Relaxed surfaces of Ni3P (I-4)

Miller indices refer to the conventional cell with roughly a = 8.9 Å, c = 4.4 Å. A slab's termination, or an adsorbate's site, needn't be the most stable one. Unless it was free, the lattice is the bulk crystal's, which may come from another functional.

A (110) slab with C added as an adsorbate (1 C, 48 Ni and 16 P atoms), relaxed in RPBE with the first 32 atoms held:
65
Lattice="2.2096 6.3835 0 -8.8383 0 0 0 0 25.445" pbc="T T F"
Ni -4.427 3.043 5.985
Ni -0.008 3.043 5.985
Ni -3.389 5.513 5.984
Ni 1.03 5.513 5.984
P -5.597 4.859 6.143
P -1.178 4.859 6.143
Ni -7.744 0.686 6.245
Ni -3.325 0.686 6.245
P -5.549 1.262 6.533
P -1.13 1.262 6.533
Ni -6.711 3.117 7.015
Ni -2.292 3.117 7.015
Ni -4.363 4.438 8.137
Ni 0.056 4.438 8.137
Ni -6.574 5.696 8.091
Ni -2.155 5.696 8.091
Ni -4.376 1.978 8.415
Ni 0.043 1.978 8.415
Ni -6.561 0.703 8.535
Ni -2.142 0.703 8.535
Ni -6.654 3.374 9.48
Ni -2.235 3.374 9.48
P -5.429 5.27 9.872
P -1.01 5.27 9.872
P -5.571 1.643 10.333
P -1.152 1.643 10.333
Ni -3.223 5.699 10.443
Ni 1.196 5.699 10.443
Ni -7.806 1.041 10.755
Ni -3.387 1.041 10.755
Ni -4.405 3.492 10.808
Ni 0.014 3.492 10.808
Ni -6.621 2.875 12.134
Ni -2.185 2.867 12.145
Ni -5.607 5.334 12.177
Ni -1.16 5.34 12.181
Ni -5.397 0.685 12.526
Ni -1.008 0.675 12.51
P -3.354 4.721 12.573
P 1.055 4.727 12.605
P -7.638 1.1 13.075
P -3.215 1.072 13.125
Ni -4.444 2.968 13.409
Ni -0.018 2.999 13.487
Ni -4.349 5.689 14.354
Ni 0.079 5.673 14.416
Ni -6.574 4.389 14.504
Ni -2.132 4.419 14.464
Ni -6.576 1.937 14.801
Ni -2.135 1.954 14.812
Ni 0.056 0.662 14.868
Ni -4.375 0.72 14.991
Ni -4.422 3.461 15.791
Ni 0.037 3.287 15.972
P -3.21 5.267 16.289
P 1.174 5.113 16.412
Ni -5.503 5.66 16.712
P -7.84 1.49 16.789
Ni -1.012 5.721 16.768
P -3.279 1.548 16.875
Ni -2.162 3.422 16.886
Ni -1.132 0.87 17.03
Ni -6.494 3.233 17.098
Ni -5.723 0.864 17.161
C -4.793 2.485 17.347

A (110) slab with C added as an adsorbate (1 C, 48 Ni and 16 P atoms), relaxed in RPBE with the first 32 atoms held:
65
Lattice="2.2096 6.3835 0 -8.8383 0 0 0 0 25.445" pbc="T T F"
Ni -4.427 3.043 5.985
Ni -0.008 3.043 5.985
Ni -3.389 5.513 5.984
Ni 1.03 5.513 5.984
P -5.597 4.859 6.143
P -1.178 4.859 6.143
Ni -7.744 0.686 6.245
Ni -3.325 0.686 6.245
P -5.549 1.262 6.533
P -1.13 1.262 6.533
Ni -6.711 3.117 7.015
Ni -2.292 3.117 7.015
Ni -4.363 4.438 8.137
Ni 0.056 4.438 8.137
Ni -6.574 5.696 8.091
Ni -2.155 5.696 8.091
Ni -4.376 1.978 8.415
Ni 0.043 1.978 8.415
Ni -6.561 0.703 8.535
Ni -2.142 0.703 8.535
Ni -6.654 3.374 9.48
Ni -2.235 3.374 9.48
P -5.429 5.27 9.872
P -1.01 5.27 9.872
P -5.571 1.643 10.333
P -1.152 1.643 10.333
Ni -3.223 5.699 10.443
Ni 1.196 5.699 10.443
Ni -7.806 1.041 10.755
Ni -3.387 1.041 10.755
Ni -4.405 3.492 10.808
Ni 0.014 3.492 10.808
Ni -6.606 2.875 12.146
Ni -2.198 2.89 12.118
Ni -5.599 5.334 12.191
Ni -1.157 5.354 12.216
Ni -5.444 0.672 12.504
Ni -1.011 0.664 12.552
P -3.364 4.731 12.601
P 1.071 4.725 12.632
P -3.218 1.131 13.045
P -7.664 1.07 13.088
Ni -0.034 2.962 13.386
Ni -4.424 3.001 13.513
Ni -4.346 5.604 14.422
Ni -2.182 4.347 14.511
Ni 0.124 5.674 14.455
Ni -6.578 4.332 14.557
Ni -4.314 0.563 14.798
Ni -6.478 1.853 14.753
Ni -2.161 1.895 14.806
Ni 0.132 0.838 15.057
Ni -0.174 3.398 15.733
Ni -4.572 3.135 16.044
C -7.318 1.145 16.346
P 1.163 5.014 16.422
P -3.361 4.903 16.464
Ni -1.2 5.516 16.719
Ni -5.541 5.672 16.726
P -3.47 1.346 16.752
Ni -5.593 0.665 16.921
Ni -6.932 2.909 16.969
Ni -1.357 0.702 17.054
Ni -2.198 3.098 17.106
P -0.166 2.407 17.729

A (110) slab (48 Ni and 16 P atoms), relaxed in RPBE with the first 32 atoms held:
64
Lattice="2.2096 6.3835 0 -8.8383 0 0 0 0 25.445" pbc="T T F"
Ni -4.427 3.043 5.985
Ni -0.008 3.043 5.985
Ni -3.389 5.513 5.984
Ni 1.03 5.513 5.984
P -5.597 4.859 6.143
P -1.178 4.859 6.143
Ni -7.744 0.686 6.245
Ni -3.325 0.686 6.245
P -5.549 1.262 6.533
P -1.13 1.262 6.533
Ni -6.711 3.117 7.015
Ni -2.292 3.117 7.015
Ni -4.363 4.438 8.137
Ni 0.056 4.438 8.137
Ni -6.574 5.696 8.091
Ni -2.155 5.696 8.091
Ni -4.376 1.978 8.415
Ni 0.043 1.978 8.415
Ni -6.561 0.703 8.535
Ni -2.142 0.703 8.535
Ni -6.654 3.374 9.48
Ni -2.235 3.374 9.48
P -5.429 5.27 9.872
P -1.01 5.27 9.872
P -5.571 1.643 10.333
P -1.152 1.643 10.333
Ni -3.223 5.699 10.443
Ni 1.196 5.699 10.443
Ni -7.806 1.041 10.755
Ni -3.387 1.041 10.755
Ni -4.405 3.492 10.808
Ni 0.014 3.492 10.808
Ni -6.614 2.891 12.136
Ni -2.195 2.891 12.136
Ni -5.598 5.343 12.193
Ni -1.179 5.343 12.193
Ni -5.434 0.683 12.504
Ni -1.014 0.683 12.504
P -3.363 4.738 12.611
P 1.057 4.739 12.611
P -7.639 1.114 13.074
P -3.22 1.114 13.074
Ni -4.444 3.007 13.466
Ni -0.025 3.007 13.466
Ni -4.351 5.677 14.411
Ni 0.068 5.677 14.411
Ni -6.585 4.402 14.53
Ni -2.166 4.402 14.53
Ni -6.573 1.942 14.811
Ni -2.154 1.942 14.811
Ni -4.364 0.684 14.855
Ni 0.055 0.683 14.855
Ni -4.502 3.261 15.931
Ni -0.083 3.261 15.931
P -3.34 5.118 16.412
P 1.079 5.118 16.412
Ni -5.535 5.695 16.701
Ni -1.116 5.695 16.701
P -7.808 1.521 16.805
P -3.388 1.521 16.805
Ni -5.6 0.866 16.962
Ni -1.181 0.866 16.963
Ni -6.638 3.338 16.962
Ni -2.218 3.338 16.962

A (110) slab with CH3 added as an adsorbate (1 C, 3 H, 48 Ni and 16 P atoms), relaxed in RPBE with the first 32 atoms held:
68
Lattice="2.2096 6.3835 0 -8.8383 0 0 0 0 25.445" pbc="T T F"
Ni -4.427 3.043 5.985
Ni -0.008 3.043 5.985
Ni -3.389 5.513 5.984
Ni 1.03 5.513 5.984
P -5.597 4.859 6.143
P -1.178 4.859 6.143
Ni -7.744 0.686 6.245
Ni -3.325 0.686 6.245
P -5.549 1.262 6.533
P -1.13 1.262 6.533
Ni -6.711 3.117 7.015
Ni -2.292 3.117 7.015
Ni -4.363 4.438 8.137
Ni 0.056 4.438 8.137
Ni -6.574 5.696 8.091
Ni -2.155 5.696 8.091
Ni -4.376 1.978 8.415
Ni 0.043 1.978 8.415
Ni -6.561 0.703 8.535
Ni -2.142 0.703 8.535
Ni -6.654 3.374 9.48
Ni -2.235 3.374 9.48
P -5.429 5.27 9.872
P -1.01 5.27 9.872
P -5.571 1.643 10.333
P -1.152 1.643 10.333
Ni -3.223 5.699 10.443
Ni 1.196 5.699 10.443
Ni -7.806 1.041 10.755
Ni -3.387 1.041 10.755
Ni -4.405 3.492 10.808
Ni 0.014 3.492 10.808
Ni -6.612 2.884 12.14
Ni -2.194 2.881 12.138
Ni -5.587 5.346 12.195
Ni -1.192 5.336 12.173
Ni -5.443 0.675 12.513
Ni -0.982 0.689 12.51
P -3.369 4.73 12.611
P 1.059 4.735 12.586
P -7.631 1.11 13.102
P -3.217 1.1 13.071
Ni -4.448 2.999 13.468
Ni -0.016 3.002 13.465
Ni -4.361 5.672 14.434
Ni 0.059 5.692 14.36
Ni -6.592 4.404 14.506
Ni -2.155 4.413 14.504
Ni -2.128 1.947 14.786
Ni 0.091 0.636 14.91
Ni -4.369 0.708 14.861
Ni -6.575 1.971 14.855
Ni -4.505 3.312 15.929
Ni -0.01 3.295 15.917
P 1.104 5.197 16.338
P -3.289 5.177 16.374
Ni -1.071 5.742 16.679
P -7.768 1.554 16.814
P -3.356 1.571 16.781
Ni -2.175 3.386 16.902
Ni -5.515 5.687 16.886
Ni -5.563 0.91 16.984
Ni -1.16 0.936 16.975
Ni -6.613 3.444 17.1
C -5.8 4.273 18.738
H -5.475 5.323 18.91
H -4.987 3.62 19.071
H -6.707 4.141 19.35
